Relaxed surfaces of Nb5Ge (Cmmm)

Miller indices refer to the conventional cell with roughly a = 4.3 Å, b = 13.4 Å, c = 3.4 Å. A slab's termination, or an adsorbate's site, needn't be the most stable one. Unless it was free, the lattice is the bulk crystal's, which may come from another functional.

A (010) slab (2 Ge and 10 Nb atoms), relaxed in LDA with the first 4 atoms held:
12
Lattice="3.4011 0 0 0 4.3613 0 0 0 26.085" pbc="T T F"
Nb 0 0 11.867
Nb 1.701 2.181 11.963
Ge 1.701 0 14.122
Nb 0 2.181 14.122
Nb 0 0 7.415
Ge 1.701 2.181 7.516
Nb 1.701 0 9.504
Nb 0 2.181 9.687
Nb 1.701 2.181 16.315
Nb 0 0 16.372
Nb 0 2.181 18.542
Nb 1.701 0 18.614

A (110) slab (8 Ge and 40 Nb atoms), relaxed in LDA:
48
Lattice="6.8023 0 0 0 7.0766 0 0 0 31.3761" pbc="T T F"
Ge 1.701 0.728 7.673
Nb 0.019 5.757 8.193
Nb 3.382 5.757 8.193
Nb 1.701 3.586 8.608
Nb 5.102 3.667 8.643
Nb 3.444 1.577 9.459
Nb 6.76 1.577 9.459
Nb 1.701 6.421 10.145
Nb 5.102 6.473 10.138
Nb 3.416 4.167 10.747
Nb 6.787 4.167 10.747
Ge 1.701 2.046 11.566
Ge 5.102 2.027 11.621
Nb 0.008 6.985 12.244
Nb 3.393 6.985 12.244
Nb 1.701 4.757 12.89
Nb 5.102 4.758 12.898
Nb 0.002 2.722 13.63
Nb 3.399 2.722 13.63
Nb 1.701 0.639 14.289
Nb 5.102 0.641 14.283
Nb 0 5.503 14.967
Nb 3.401 5.503 14.967
Ge 1.701 3.359 15.688
Ge 5.102 3.361 15.688
Nb 0 1.216 16.409
Nb 3.401 1.216 16.409
Nb 1.701 6.078 17.093
Nb 5.102 6.081 17.087
Nb 3.404 3.998 17.746
Nb 6.8 3.998 17.746
Nb 1.701 1.961 18.478
Nb 5.102 1.963 18.486
Nb 3.409 6.811 19.132
Nb 6.794 6.811 19.132
Ge 1.701 4.693 19.755
Ge 5.102 4.674 19.81
Nb 0.015 2.553 20.629
Nb 3.386 2.553 20.629
Nb 1.701 0.247 21.238
Nb 5.102 0.299 21.231
Nb 0.042 5.142 21.917
Nb 3.359 5.142 21.917
Nb 1.701 3.053 22.733
Nb 5.102 3.133 22.769
Nb 3.42 0.962 23.184
Nb 6.783 0.962 23.184
Ge 5.102 5.992 23.703

A (131) slab (5 Ge and 25 Nb atoms), relaxed in LDA:
30
Lattice="5.5307 0 0 0.372 7.8427 0 0 0 24.0758" pbc="T T F"
Ge 1.04 6.44 7.266
Nb 4.389 1.054 7.445
Nb 2.492 3.825 7.427
Nb 1.648 1.203 7.533
Nb 5.263 3.768 7.549
Nb 3.753 6.316 7.569
Nb 0.608 2.514 9.745
Nb 3.381 2.493 9.701
Nb 1.704 5.054 9.675
Nb 2.761 7.607 9.712
Nb 5.522 7.677 9.716
Ge 4.496 5.114 9.818
Nb 1.344 1.097 11.997
Ge 2.393 3.715 12.038
Nb 5.159 3.715 12.038
Nb 0.677 6.249 11.976
Nb 4.11 1.182 12.1
Nb 3.443 6.334 12.079
Ge 0.291 2.316 14.258
Nb 4.178 4.917 14.331
Nb 3.083 2.377 14.401
Nb 1.406 4.938 14.375
Nb 5.168 7.597 14.36
Nb 2.397 7.667 14.364
Nb 1.034 1.114 16.507
Nb 5.054 3.663 16.527
Nb 3.139 6.228 16.543
Nb 2.294 3.606 16.649
Nb 0.398 6.377 16.631
Ge 3.746 0.99 16.81

A (100) slab (5 Ge and 25 Nb atoms), relaxed in LDA:
30
Lattice="3.4011 0 0 0 13.4645 0 0 0 23.5025" pbc="T T F"
Nb 1.701 2.229 7.312
Nb 1.701 11.235 7.312
Nb 0 4.439 7.396
Nb 0 9.025 7.396
Ge 1.701 6.732 7.537
Nb 0 0 7.601
Nb 0 2.239 9.496
Nb 1.701 4.538 9.514
Nb 1.701 8.926 9.514
Nb 0 11.225 9.496
Ge 1.701 0 9.685
Nb 0 6.732 9.66
Nb 0 0 11.751
Nb 1.701 2.162 11.751
Nb 0 4.457 11.751
Ge 1.701 6.732 11.751
Nb 0 9.007 11.751
Nb 1.701 11.303 11.751
Ge 1.701 0 13.818
Nb 0 6.732 13.843
Nb 0 2.239 14.007
Nb 1.701 4.538 13.989
Nb 1.701 8.926 13.989
Nb 0 11.225 14.007
Nb 0 0 15.901
Ge 1.701 6.732 15.965
Nb 0 4.439 16.107
Nb 0 9.025 16.107
Nb 1.701 2.229 16.19
Nb 1.701 11.235 16.19
